Relaxed structures from a DFT study of the reaction O-H* + O-WF5* → (O)2WF4* + HF (later ligand exchange; following O-H* + WF6 → O-WF5* + HF; the grafted W is bonded to one O of the surface) on hydroxylated α-Al2O3(0001), with 15.3 bridging OH per nm²

They can include metastable forms and reference structures, such as a clean host or a free molecule. Learned potentials proposed many of the starting structures, and made any amorphous part.

A slab (Al49F5H20O84W), relaxed in r2SCAN+rVV10 with the first 35 atoms held:
159
Lattice="12.5758 0 0 -6.2879 10.891 0 0 0 22.5" pbc="T T F"
Al 0.001 0 6
Al 8.085 1.556 6
Al 3.594 3.112 6
Al -0.897 4.668 6
Al 7.187 6.224 6
Al 2.696 7.78 6
Al -1.796 9.335 6
O 11.002 0.59 6.137
O 1.299 1.069 6.137
O 3.871 1.453 6.137
O 6.511 2.146 6.137
O 9.383 2.625 6.137
O -0.621 3.009 6.137
O 2.019 3.702 6.137
O 4.892 4.181 6.137
O 7.464 4.565 6.137
O -2.472 5.258 6.137
O 0.401 5.737 6.137
O 2.972 6.121 6.137
O 5.612 6.814 6.137
O -4.091 7.293 6.137
O -1.519 7.677 6.137
O 1.121 8.369 6.137
O 3.994 8.848 6.137
O 6.565 9.233 6.137
O -3.37 9.925 6.137
O -0.498 10.404 6.137
O 2.074 10.789 6.137
Al 5.391 1.038 7.002
Al 0.899 2.594 7.002
Al 8.984 4.149 7.002
Al 4.492 5.705 7.002
Al 0.001 7.261 7.002
Al -4.491 8.817 7.002
Al 3.594 10.373 7.002
Al 2.696 0.517 7.278
Al 10.778 2.075 7.279
Al 6.291 3.631 7.281
Al 1.797 5.187 7.279
Al -2.695 6.743 7.282
Al 5.391 8.299 7.283
Al 0.899 9.857 7.282
O 4.278 0.067 8.279
O 6.791 0.562 8.277
O 9.599 0.934 8.277
O -0.216 1.619 8.28
O 2.299 2.108 8.266
O 5.11 2.489 8.275
O 7.871 3.179 8.28
O 10.384 3.67 8.274
O 0.615 4.046 8.277
O 3.373 4.737 8.291
O 5.889 5.227 8.275
O 8.7 5.602 8.277
O -1.11 6.291 8.281
O 1.403 6.788 8.285
O 4.199 7.15 8.291
O 6.969 7.845 8.276
O -3.091 8.34 8.275
O -0.278 8.714 8.286
O 2.472 9.402 8.287
O 4.989 9.893 8.277
O -4.776 10.267 8.276
Al 3.601 3.096 9.141
Al -0.902 4.665 9.149
Al 8.09 1.559 9.155
Al 7.187 6.224 9.15
Al 2.692 7.79 9.16
Al -1.797 9.339 9.154
Al 6.288 10.882 9.155
Al 5.398 1.039 9.616
Al 0.885 2.569 9.593
Al 8.983 4.154 9.614
Al 4.492 5.708 9.615
Al -0.006 7.274 9.612
Al -4.492 8.822 9.611
Al 3.593 10.382 9.616
O 2.214 3.546 10.425
O 8.361 0.133 10.458
O 11.19 0.486 10.467
O 1.115 0.959 10.46
O 3.879 1.676 10.464
O 6.701 2.041 10.468
O 9.208 2.53 10.469
O -0.607 3.247 10.463
O 4.707 4.075 10.46
O 7.462 4.793 10.459
O -2.278 5.151 10.457
O 0.236 5.651 10.465
O 2.928 6.35 10.509
O 5.796 6.703 10.458
O 8.296 7.19 10.457
O -1.523 7.91 10.459
O 1.297 8.239 10.521
O 3.809 8.736 10.453
O 6.563 9.458 10.459
O -3.183 9.819 10.462
O -0.677 10.303 10.469
Al 1.815 5.087 11.262
Al 2.7 0.522 11.39
Al 10.796 2.092 11.399
Al 6.298 3.637 11.393
Al -2.707 6.751 11.378
Al 5.403 8.301 11.394
Al 0.902 9.874 11.401
Al 12.557 0.021 11.728
Al 8.074 1.589 11.73
Al 3.595 3.133 11.723
Al -0.908 4.721 11.731
Al 7.162 6.247 11.725
Al 2.702 7.835 11.747
Al -1.817 9.363 11.726
O 0.667 4.37 12.533
O 3.141 4.695 12.546
O 4.234 7.327 12.53
O 6.942 0.46 12.615
O 9.62 1.124 12.569
O -0.405 1.552 12.621
O 2.433 2.031 12.592
H 0.375 2.129 12.643
O 5.12 2.666 12.571
O 7.665 3.11 12.625
O -2.009 3.579 12.615
O 6.026 5.122 12.592
H 3.885 5.318 12.594
O 8.703 5.767 12.555
O -1.349 6.241 12.585
O 6.769 7.77 12.617
O -2.956 8.239 12.599
H 7.526 8.378 12.65
O -0.276 8.891 12.587
O 2.306 9.379 12.575
O 5.133 9.787 12.591
H 3.053 10 12.615
O -4.761 10.448 12.56
O -2.221 10.888 12.622
H 4.82 0.611 12.655
H 8.406 3.738 12.657
H -0.672 6.927 12.668
O 1.67 6.941 13.164
H 0.966 4.403 13.445
H 7.3 0.175 13.46
H 9.783 1.338 13.487
H 2.758 1.773 13.458
H 5.322 2.851 13.487
H -1.651 3.319 13.467
H 6.353 4.873 13.459
H 8.894 5.984 13.468
H 4.371 7.403 13.476
H -2.61 7.971 13.455
H -0.143 9.174 13.495
H 5.429 9.508 13.46
H -4.58 10.628 13.481
W 1.522 6.961 14.94
F -0.331 6.86 15.038
F 1.549 5.09 15.066
F 3.386 7.141 15.113
F 1.282 8.808 15.08
F 1.589 6.937 16.828

A slab (Al49F5H20O84W), relaxed in r2SCAN+rVV10 with the first 35 atoms held:
159
Lattice="12.5758 0 0 -6.2879 10.891 0 0 0 22.5" pbc="T T F"
Al 0.001 0 6
Al 8.085 1.556 6
Al 3.594 3.112 6
Al -0.897 4.668 6
Al 7.187 6.224 6
Al 2.696 7.78 6
Al -1.796 9.335 6
O 11.002 0.59 6.137
O 1.299 1.069 6.137
O 3.871 1.453 6.137
O 6.511 2.146 6.137
O 9.383 2.625 6.137
O -0.621 3.009 6.137
O 2.019 3.702 6.137
O 4.892 4.181 6.137
O 7.464 4.565 6.137
O -2.472 5.258 6.137
O 0.401 5.737 6.137
O 2.972 6.121 6.137
O 5.612 6.814 6.137
O -4.091 7.293 6.137
O -1.519 7.677 6.137
O 1.121 8.369 6.137
O 3.994 8.848 6.137
O 6.565 9.233 6.137
O -3.37 9.925 6.137
O -0.498 10.404 6.137
O 2.074 10.789 6.137
Al 5.391 1.038 7.002
Al 0.899 2.594 7.002
Al 8.984 4.149 7.002
Al 4.492 5.705 7.002
Al 0.001 7.261 7.002
Al -4.491 8.817 7.002
Al 3.594 10.373 7.002
Al 2.696 0.517 7.277
Al 10.778 2.075 7.279
Al 6.291 3.631 7.281
Al 1.797 5.188 7.279
Al -2.695 6.743 7.281
Al 5.391 8.299 7.283
Al 0.899 9.857 7.282
O 4.278 0.066 8.278
O 6.791 0.562 8.277
O 9.599 0.935 8.277
O -0.216 1.619 8.279
O 2.299 2.108 8.265
O 5.109 2.488 8.274
O 7.871 3.179 8.28
O 10.383 3.671 8.276
O 0.615 4.046 8.277
O 3.373 4.738 8.291
O 5.889 5.228 8.275
O 8.701 5.602 8.278
O -1.11 6.29 8.28
O 1.404 6.787 8.285
O 4.199 7.151 8.293
O 6.969 7.845 8.277
O -3.091 8.34 8.274
O -0.277 8.713 8.285
O 2.473 9.403 8.287
O 4.989 9.893 8.277
O -4.776 10.267 8.275
Al 3.601 3.097 9.139
Al -0.9 4.665 9.148
Al 8.089 1.56 9.156
Al 7.187 6.224 9.151
Al 2.691 7.79 9.16
Al -1.797 9.337 9.152
Al 6.288 10.882 9.154
Al 5.398 1.038 9.614
Al 0.883 2.569 9.593
Al 8.983 4.155 9.616
Al 4.493 5.707 9.618
Al -0.004 7.274 9.612
Al -4.491 8.821 9.61
Al 3.593 10.384 9.617
O 2.212 3.545 10.422
O 8.36 0.133 10.458
O 11.19 0.488 10.466
O 1.115 0.958 10.459
O 3.879 1.673 10.462
O 6.699 2.042 10.468
O 9.206 2.53 10.469
O -0.61 3.247 10.46
O 4.707 4.073 10.458
O 7.462 4.793 10.462
O -2.277 5.156 10.463
O 0.237 5.654 10.467
O 2.934 6.35 10.518
O 5.797 6.705 10.458
O 8.297 7.19 10.459
O -1.526 7.904 10.456
O 1.304 8.238 10.515
O 3.81 8.739 10.458
O 6.564 9.459 10.457
O -3.183 9.817 10.461
O -0.678 10.299 10.464
Al 1.814 5.084 11.269
Al 2.7 0.518 11.39
Al 10.793 2.093 11.399
Al 6.296 3.636 11.398
Al -2.704 6.752 11.386
Al 5.409 8.306 11.389
Al 0.9 9.872 11.399
Al 12.557 0.026 11.727
Al 8.07 1.588 11.731
Al 3.592 3.124 11.718
Al -0.912 4.723 11.729
Al 7.165 6.247 11.725
Al 2.709 7.836 11.747
Al -1.816 9.361 11.722
O 0.658 4.343 12.525
O 3.134 4.677 12.543
O 4.247 7.334 12.54
O 6.929 0.461 12.602
O 9.616 1.123 12.57
O -0.408 1.556 12.62
O 2.432 2.021 12.587
H 0.366 2.142 12.646
O 5.114 2.671 12.578
O 7.663 3.109 12.626
O -2.015 3.581 12.613
O 6.025 5.125 12.592
H 3.878 5.296 12.62
O 8.707 5.77 12.56
O -1.331 6.244 12.614
H -0.65 6.934 12.648
O 6.772 7.772 12.618
O -2.954 8.239 12.598
O -0.271 8.874 12.555
O 2.285 9.372 12.585
O 5.132 9.792 12.588
H 3.032 9.991 12.644
O -4.763 10.444 12.559
O -2.22 10.883 12.621
H 4.823 0.603 12.657
H 8.406 3.734 12.659
H 7.527 8.383 12.651
O 1.737 6.898 13.171
H 7.258 0.185 13.46
H 9.779 1.337 13.488
H 2.755 1.771 13.455
H 5.284 2.895 13.492
H -1.657 3.322 13.466
H 0.855 4.479 13.455
H 6.336 4.884 13.467
H 8.887 5.989 13.473
H 4.445 7.457 13.469
H -2.612 7.979 13.458
H -0.137 9.027 13.493
H 5.421 9.53 13.464
H -4.582 10.634 13.479
W 1.786 6.887 14.954
F 0.774 5.31 15.069
F 3.348 5.884 15.075
F 0.254 7.967 15.099
F 2.877 8.387 15.089
F 1.743 6.872 16.845

A slab (Al49F5H20O84W), relaxed in r2SCAN+rVV10 with the first 35 atoms held:
159
Lattice="12.5758 0 0 -6.2879 10.891 0 0 0 22.5" pbc="T T F"
Al 0.001 0 6
Al 8.085 1.556 6
Al 3.594 3.112 6
Al -0.897 4.668 6
Al 7.187 6.224 6
Al 2.696 7.78 6
Al -1.796 9.335 6
O 11.002 0.59 6.137
O 1.299 1.069 6.137
O 3.871 1.453 6.137
O 6.511 2.146 6.137
O 9.383 2.625 6.137
O -0.621 3.009 6.137
O 2.019 3.702 6.137
O 4.892 4.181 6.137
O 7.464 4.565 6.137
O -2.472 5.258 6.137
O 0.401 5.737 6.137
O 2.972 6.121 6.137
O 5.612 6.814 6.137
O -4.091 7.293 6.137
O -1.519 7.677 6.137
O 1.121 8.369 6.137
O 3.994 8.848 6.137
O 6.565 9.233 6.137
O -3.37 9.925 6.137
O -0.498 10.404 6.137
O 2.074 10.789 6.137
Al 5.391 1.038 7.002
Al 0.899 2.594 7.002
Al 8.984 4.149 7.002
Al 4.492 5.705 7.002
Al 0.001 7.261 7.002
Al -4.491 8.817 7.002
Al 3.594 10.373 7.002
Al 2.695 0.517 7.284
Al 10.779 2.072 7.281
Al 6.291 3.63 7.281
Al 1.798 5.187 7.279
Al -2.696 6.743 7.277
Al 5.39 8.3 7.283
Al 0.901 9.856 7.279
O 4.277 0.071 8.281
O 6.789 0.559 8.277
O 9.599 0.931 8.277
O -0.212 1.622 8.28
O 2.297 2.126 8.296
O 5.111 2.494 8.287
O 7.87 3.174 8.28
O 10.38 3.668 8.272
O 0.622 4.046 8.291
O 3.378 4.724 8.289
O 5.886 5.218 8.285
O 8.697 5.597 8.273
O -1.121 6.291 8.267
O 1.4 6.781 8.275
O 4.204 7.149 8.279
O 6.972 7.844 8.275
O -3.091 8.341 8.272
O -0.285 8.714 8.276
O 2.477 9.4 8.275
O 4.993 9.894 8.276
O -4.773 10.271 8.277
Al -0.914 4.667 9.137
Al 7.189 6.223 9.149
Al 8.09 1.55 9.155
Al 3.606 3.108 9.157
Al 2.695 7.784 9.151
Al -1.801 9.34 9.151
Al -6.285 10.888 9.159
Al 5.4 1.033 9.618
Al 0.894 2.588 9.62
Al 8.972 4.141 9.612
Al 4.499 5.703 9.615
Al -0.013 7.287 9.59
Al -4.492 8.816 9.61
Al 3.597 10.368 9.616
O 0.167 5.648 10.42
O 8.313 7.181 10.449
O 3.811 8.727 10.449
O 8.365 0.113 10.461
O 11.191 0.475 10.465
O 1.118 0.966 10.469
O 3.867 1.676 10.461
O 6.701 2.035 10.466
O 9.201 2.514 10.466
O -0.626 3.234 10.456
O 2.224 3.62 10.533
O 4.679 4.086 10.529
O 7.46 4.785 10.461
O -2.298 5.138 10.461
O 2.967 6.297 10.466
O 5.808 6.703 10.45
O -1.521 7.9 10.455
O 1.317 8.233 10.462
O 6.57 9.46 10.456
O -3.18 9.81 10.46
O -0.671 10.291 10.466
Al 1.686 5.225 11.265
Al 2.696 0.496 11.395
Al 10.782 2.062 11.395
Al 6.306 3.639 11.409
Al -2.689 6.739 11.385
Al 5.409 8.299 11.4
Al 0.925 9.829 11.391
Al 12.554 0.007 11.742
Al 8.065 1.57 11.728
Al 3.601 3.078 11.741
Al -0.946 4.672 11.716
Al 7.191 6.252 11.714
Al 2.739 7.769 11.733
Al -1.8 9.346 11.721
O 5.152 2.634 12.55
O 0.643 4.234 12.504
O 6.949 0.423 12.611
O 9.606 1.098 12.567
O -0.419 1.539 12.624
O 2.449 1.976 12.595
H 0.34 2.144 12.648
O 7.66 3.096 12.626
O -2.041 3.547 12.616
O 6.018 5.154 12.567
O 8.72 5.758 12.558
O -1.312 6.203 12.609
O 1.648 6.577 12.561
H -0.584 6.844 12.63
O 4.273 7.366 12.582
O 6.804 7.774 12.594
O -2.935 8.219 12.594
H 7.552 8.392 12.627
O -0.259 8.847 12.565
O 2.285 9.283 12.614
O 5.121 9.774 12.58
O -4.761 10.426 12.564
O -2.21 10.86 12.619
H 4.833 0.579 12.652
H 8.408 3.714 12.678
H 4.575 6.452 12.684
H 3.049 9.882 12.673
O 3.301 4.391 13.215
H 0.744 4.431 13.439
H 5.348 9.416 13.442
H 7.331 0.154 13.451
H 9.781 1.316 13.482
H 2.77 1.72 13.465
H 5.398 2.685 13.473
H -1.67 3.274 13.459
H 6.226 4.944 13.481
H 8.869 5.987 13.475
H 1.807 6.482 13.502
H -2.596 7.957 13.452
H -0.099 9.108 13.472
H -4.591 10.621 13.485
W 3.318 4.449 14.993
F 3.519 2.583 15.1
F 1.449 4.257 15.114
F 5.171 4.643 15.129
F 3.057 6.287 15.09
F 3.302 4.394 16.877

A slab (Al49F5H20O84W), relaxed in r2SCAN+rVV10 with the first 35 atoms held:
159
Lattice="12.5758 0 0 -6.2879 10.891 0 0 0 22.5" pbc="T T F"
Al 0.001 0 6
Al 8.085 1.556 6
Al 3.594 3.112 6
Al -0.897 4.668 6
Al 7.187 6.224 6
Al 2.696 7.78 6
Al -1.796 9.335 6
O 11.002 0.59 6.137
O 1.299 1.069 6.137
O 3.871 1.453 6.137
O 6.511 2.146 6.137
O 9.383 2.625 6.137
O -0.621 3.009 6.137
O 2.019 3.702 6.137
O 4.892 4.181 6.137
O 7.464 4.565 6.137
O -2.472 5.258 6.137
O 0.401 5.737 6.137
O 2.972 6.121 6.137
O 5.612 6.814 6.137
O -4.091 7.293 6.137
O -1.519 7.677 6.137
O 1.121 8.369 6.137
O 3.994 8.848 6.137
O 6.565 9.233 6.137
O -3.37 9.925 6.137
O -0.498 10.404 6.137
O 2.074 10.788 6.137
Al 5.39 1.038 7.002
Al 0.899 2.594 7.002
Al 8.984 4.149 7.002
Al 4.492 5.705 7.002
Al 0.001 7.261 7.002
Al -4.49 8.817 7.002
Al 3.594 10.373 7.002
Al 2.696 0.517 7.278
Al 10.778 2.075 7.279
Al 6.291 3.631 7.281
Al 1.797 5.188 7.279
Al -2.695 6.743 7.282
Al 5.392 8.299 7.283
Al 0.898 9.857 7.282
O 4.278 0.067 8.279
O 6.791 0.562 8.278
O 9.599 0.934 8.277
O -0.216 1.619 8.28
O 2.299 2.108 8.266
O 5.11 2.489 8.275
O 7.871 3.179 8.28
O 10.384 3.67 8.275
O 0.615 4.046 8.278
O 3.373 4.737 8.291
O 5.889 5.227 8.275
O 8.7 5.601 8.277
O -1.11 6.291 8.281
O 1.402 6.788 8.285
O 4.199 7.15 8.291
O 6.969 7.845 8.276
O -3.09 8.34 8.276
O -0.278 8.714 8.286
O 2.472 9.402 8.287
O 4.989 9.893 8.277
O -4.776 10.267 8.276
Al 3.602 3.096 9.14
Al -0.902 4.665 9.149
Al 8.09 1.559 9.156
Al 7.187 6.224 9.151
Al 2.692 7.79 9.16
Al -1.797 9.339 9.155
Al 6.288 10.882 9.155
Al 5.398 1.038 9.616
Al 0.884 2.569 9.594
Al 8.983 4.154 9.615
Al 4.493 5.708 9.615
Al -0.006 7.274 9.613
Al -4.492 8.822 9.611
Al 3.592 10.382 9.616
O 2.214 3.546 10.424
O 8.36 0.133 10.458
O 11.189 0.486 10.467
O 1.115 0.959 10.461
O 3.879 1.676 10.465
O 6.699 2.042 10.47
O 9.207 2.529 10.469
O -0.607 3.247 10.464
O 4.707 4.075 10.459
O 7.462 4.793 10.46
O -2.278 5.151 10.457
O 0.236 5.651 10.465
O 2.928 6.35 10.508
O 5.797 6.704 10.458
O 8.296 7.191 10.457
O -1.523 7.909 10.46
O 1.298 8.239 10.522
O 3.809 8.737 10.453
O 6.563 9.458 10.458
O -3.183 9.82 10.462
O -0.677 10.302 10.469
Al 1.815 5.088 11.262
Al 2.699 0.522 11.391
Al 10.795 2.092 11.399
Al 6.297 3.637 11.396
Al -2.707 6.751 11.378
Al 5.403 8.302 11.394
Al 0.902 9.874 11.403
Al 12.556 0.021 11.729
Al 8.073 1.588 11.731
Al 3.594 3.132 11.721
Al -0.909 4.721 11.732
Al 7.163 6.247 11.724
Al 2.703 7.836 11.746
Al -1.817 9.363 11.727
O 0.668 4.371 12.534
O 3.142 4.696 12.544
O 4.236 7.327 12.528
O 6.941 0.459 12.614
O 9.619 1.124 12.569
O -0.406 1.553 12.622
O 2.431 2.032 12.591
H 0.375 2.129 12.644
O 5.115 2.671 12.578
O 7.665 3.11 12.625
O -2.01 3.578 12.614
O 6.027 5.122 12.594
H 3.885 5.32 12.59
O 8.703 5.767 12.555
O -1.349 6.241 12.586
O 6.77 7.771 12.616
O -2.956 8.239 12.599
H 7.527 8.379 12.649
O -0.275 8.889 12.587
O 2.306 9.379 12.576
O 5.134 9.787 12.591
H 3.052 10 12.616
O -4.761 10.448 12.56
O -2.221 10.889 12.623
H 4.819 0.612 12.659
H 8.406 3.737 12.656
H -0.672 6.927 12.668
O 1.675 6.938 13.164
H 0.971 4.399 13.445
H 7.295 0.179 13.463
H 9.781 1.337 13.488
H 2.756 1.774 13.457
H 5.292 2.891 13.492
H -1.653 3.317 13.466
H 6.36 4.874 13.459
H 8.896 5.984 13.467
H 4.374 7.404 13.474
H -2.611 7.97 13.455
H -0.14 9.169 13.496
H 5.429 9.508 13.46
H -4.579 10.628 13.481
W 1.535 6.952 14.941
F -0.317 6.826 15.043
F 1.59 5.082 15.065
F 3.396 7.154 15.111
F 1.273 8.797 15.081
F 1.607 6.93 16.829

A slab (Al49F4H19O84W), relaxed in r2SCAN+rVV10 with the first 35 atoms held:
157
Lattice="12.5758 0 0 -6.2879 10.891 0 0 0 22.5" pbc="T T F"
Al 0.001 0 6
Al 8.085 1.556 6
Al 3.594 3.112 6
Al -0.897 4.668 6
Al 7.187 6.224 6
Al 2.696 7.78 6
Al -1.796 9.335 6
O 11.002 0.59 6.137
O 1.299 1.069 6.137
O 3.871 1.453 6.137
O 6.511 2.146 6.137
O 9.383 2.625 6.137
O -0.621 3.009 6.137
O 2.019 3.702 6.137
O 4.892 4.181 6.137
O 7.464 4.565 6.137
O -2.472 5.258 6.137
O 0.401 5.737 6.137
O 2.972 6.121 6.137
O 5.612 6.814 6.137
O -4.091 7.293 6.137
O -1.519 7.677 6.137
O 1.121 8.369 6.137
O 3.994 8.848 6.137
O 6.565 9.233 6.137
O -3.37 9.925 6.137
O -0.498 10.404 6.137
O 2.074 10.788 6.137
Al 5.39 1.038 7.002
Al 0.899 2.594 7.002
Al 8.984 4.149 7.002
Al 4.492 5.705 7.002
Al 0.001 7.261 7.002
Al -4.49 8.817 7.002
Al 3.594 10.373 7.002
Al 2.694 0.516 7.281
Al 10.778 2.073 7.283
Al 6.292 3.63 7.281
Al 1.797 5.188 7.274
Al -2.696 6.744 7.28
Al 5.392 8.299 7.282
Al 0.899 9.857 7.282
O 4.276 0.068 8.284
O 6.789 0.56 8.283
O 9.598 0.934 8.282
O -0.217 1.621 8.285
O 2.297 2.111 8.273
O 5.109 2.49 8.281
O 7.87 3.175 8.285
O 10.383 3.666 8.279
O 0.613 4.045 8.277
O 3.379 4.73 8.277
O 5.892 5.224 8.281
O 8.701 5.598 8.28
O -1.116 6.292 8.273
O 1.401 6.787 8.275
O 4.211 7.156 8.274
O 6.971 7.843 8.279
O -3.093 8.34 8.276
O -0.285 8.716 8.281
O 2.477 9.404 8.282
O 4.99 9.894 8.281
O -4.777 10.267 8.278
Al 3.598 3.103 9.136
Al -0.908 4.667 9.142
Al 2.702 7.789 9.149
Al 8.089 1.554 9.163
Al 7.193 6.223 9.156
Al -1.804 9.338 9.158
Al 6.287 10.884 9.16
Al 5.393 1.034 9.621
Al 0.887 2.573 9.603
Al 8.979 4.146 9.622
Al 4.512 5.707 9.599
Al -0.013 7.288 9.596
Al -4.497 8.818 9.616
Al 3.594 10.376 9.625
O 2.206 3.586 10.434
O 0.207 5.645 10.429
O 2.976 6.343 10.43
O 8.362 0.122 10.473
O 11.187 0.484 10.477
O 1.113 0.955 10.464
O 3.864 1.676 10.465
O 6.693 2.037 10.478
O 9.207 2.525 10.483
O -0.599 3.244 10.485
O 4.69 4.082 10.484
O 7.457 4.786 10.468
O -2.28 5.142 10.462
O 5.801 6.701 10.461
O 8.299 7.184 10.463
O -1.529 7.903 10.455
O 1.306 8.244 10.477
O 3.802 8.736 10.468
O 6.558 9.452 10.467
O -3.188 9.813 10.469
O -0.681 10.294 10.475
Al 1.795 5.195 11.193
Al 2.69 0.508 11.406
Al 10.795 2.084 11.427
Al 6.288 3.63 11.411
Al -2.7 6.739 11.383
Al 5.388 8.29 11.404
Al 0.905 9.852 11.403
Al 12.548 0.007 11.734
Al 8.07 1.578 11.741
Al 3.569 3.108 11.704
Al -0.896 4.703 11.721
Al 7.164 6.241 11.73
Al 2.67 7.784 11.742
Al -1.816 9.355 11.735
O 4.213 7.299 12.535
O 6.934 0.441 12.608
O 9.612 1.124 12.59
O -0.409 1.53 12.636
O 2.402 2.028 12.565
O 5.088 2.675 12.583
O 7.653 3.099 12.636
O -1.973 3.58 12.638
O 0.721 4.357 12.595
O 3.127 4.681 12.608
O 6.019 5.12 12.603
O 8.71 5.757 12.56
O -1.308 6.236 12.587
O 1.59 6.581 12.624
H -0.633 6.936 12.596
O 6.762 7.76 12.625
O -2.95 8.222 12.601
O -0.269 8.849 12.56
O 2.26 9.299 12.632
O 5.121 9.771 12.601
O -4.771 10.433 12.572
O -2.229 10.876 12.627
H 4.805 0.604 12.675
H 0.37 2.106 12.684
H 8.392 3.73 12.67
H 3.877 5.31 12.675
H 7.512 8.378 12.657
H 3.027 9.893 12.686
H 7.264 0.171 13.467
H 9.773 1.37 13.501
H 2.61 1.896 13.493
H 5.234 2.886 13.505
H -1.598 3.379 13.502
H 6.341 4.875 13.473
H 8.899 5.963 13.476
H 4.323 7.349 13.486
H -2.61 7.957 13.459
H -0.051 8.957 13.487
H 5.434 9.493 13.464
H -4.589 10.642 13.488
W 1.489 5.321 14.027
F 3.109 6.024 14.745
F 2.206 3.771 14.834
F -0.058 4.656 14.885
F 0.828 6.798 14.976

A slab (Al49F4H19O84W), relaxed in r2SCAN+rVV10 with the first 35 atoms held:
157
Lattice="12.5758 0 0 -6.2879 10.891 0 0 0 22.5" pbc="T T F"
Al 0.001 0 6
Al 8.085 1.556 6
Al 3.594 3.112 6
Al -0.897 4.668 6
Al 7.187 6.224 6
Al 2.696 7.78 6
Al -1.796 9.335 6
O 11.002 0.59 6.137
O 1.299 1.069 6.137
O 3.871 1.453 6.137
O 6.511 2.146 6.137
O 9.383 2.625 6.137
O -0.621 3.009 6.137
O 2.019 3.702 6.137
O 4.892 4.181 6.137
O 7.464 4.565 6.137
O -2.472 5.258 6.137
O 0.401 5.737 6.137
O 2.972 6.121 6.137
O 5.612 6.814 6.137
O -4.091 7.293 6.137
O -1.519 7.677 6.137
O 1.121 8.369 6.137
O 3.994 8.848 6.137
O 6.565 9.233 6.137
O -3.37 9.925 6.137
O -0.498 10.404 6.137
O 2.074 10.788 6.137
Al 5.39 1.038 7.002
Al 0.899 2.594 7.002
Al 8.984 4.149 7.002
Al 4.492 5.705 7.002
Al 0.001 7.261 7.002
Al -4.49 8.817 7.002
Al 3.594 10.373 7.002
Al 2.696 0.519 7.283
Al 10.78 2.075 7.282
Al 6.289 3.631 7.282
Al 1.796 5.184 7.279
Al -2.696 6.742 7.282
Al 5.394 8.299 7.282
Al 0.896 9.857 7.276
O 4.276 0.067 8.281
O 6.791 0.558 8.28
O 9.601 0.934 8.28
O -0.214 1.62 8.285
O 2.297 2.115 8.276
O 5.106 2.49 8.277
O 7.871 3.178 8.281
O 10.384 3.667 8.277
O 0.612 4.046 8.281
O 3.374 4.736 8.286
O 5.888 5.228 8.279
O 8.698 5.6 8.278
O -1.112 6.289 8.28
O 1.399 6.784 8.27
O 4.205 7.155 8.282
O 6.97 7.844 8.281
O -3.091 8.336 8.279
O -0.286 8.713 8.278
O 2.481 9.406 8.27
O 4.995 9.895 8.281
O -4.772 10.266 8.28
Al 2.691 7.789 9.115
Al 8.088 1.559 9.156
Al 3.595 3.107 9.156
Al -0.902 4.665 9.151
Al 7.188 6.222 9.156
Al -1.804 9.335 9.158
Al -6.279 10.887 9.162
Al 5.385 1.048 9.612
Al 0.893 2.58 9.612
Al 8.978 4.145 9.617
Al 4.493 5.703 9.615
Al -0.003 7.268 9.598
Al -4.49 8.819 9.62
Al 3.609 10.382 9.609
O 1.319 8.281 10.435
O 8.375 0.118 10.456
O 11.193 0.478 10.476
O 1.121 0.956 10.469
O 3.871 1.681 10.465
O 6.7 2.037 10.461
O 9.203 2.515 10.475
O -0.612 3.234 10.479
O 2.194 3.58 10.463
O 4.701 4.076 10.465
O 7.46 4.789 10.466
O -2.289 5.138 10.457
O 0.222 5.649 10.467
O 2.939 6.34 10.469
O 5.791 6.704 10.471
O 8.299 7.187 10.468
O -1.509 7.894 10.473
O 3.815 8.744 10.459
O 6.566 9.454 10.469
O -3.175 9.804 10.472
O -0.688 10.29 10.455
Al 0.892 9.889 11.314
Al 2.714 0.512 11.4
Al 10.784 2.061 11.413
Al 6.288 3.63 11.4
Al 1.785 5.149 11.359
Al -2.709 6.738 11.394
Al 5.409 8.299 11.417
Al 2.726 7.782 11.641
Al -0.009 0.015 11.741
Al 8.066 1.577 11.741
Al 3.569 3.15 11.737
Al -0.93 4.666 11.723
Al 7.163 6.239 11.732
Al -1.784 9.34 11.748
H -0.598 6.791 12.418
O 6.919 0.43 12.535
O 9.599 1.08 12.585
O -0.413 1.538 12.634
O 2.441 2.009 12.599
O 5.103 2.672 12.576
O 7.654 3.094 12.632
O -2.043 3.544 12.618
O 0.625 4.335 12.604
O 3.131 4.703 12.584
O 6.029 5.116 12.6
O 8.705 5.769 12.575
O -1.337 6.198 12.585
O 4.206 7.328 12.554
O 6.775 7.764 12.628
O -2.891 8.218 12.632
O -0.167 8.871 12.595
O 2.228 9.267 12.625
O 5.136 9.778 12.614
O -4.75 10.43 12.568
O -2.193 10.87 12.614
H 4.843 0.599 12.65
H 0.35 2.137 12.681
H 8.4 3.717 12.676
H 3.864 5.336 12.658
O 1.491 6.922 12.715
H 7.526 8.379 12.662
H 2.92 9.899 12.898
H 7.037 0.162 13.455
H 9.742 1.333 13.498
H 2.764 1.764 13.469
H 5.282 2.887 13.491
H -1.674 3.296 13.47
H 0.784 4.712 13.476
H 6.363 4.864 13.464
H 8.87 6.041 13.479
H 4.232 7.518 13.495
H -2.504 7.991 13.486
H 5.47 9.502 13.471
H -4.558 10.609 13.488
W 0.861 8.105 14.002
F 2.566 8.078 14.85
F -0.858 8.171 14.803
F 0.955 9.844 14.804
F 0.701 6.509 14.998
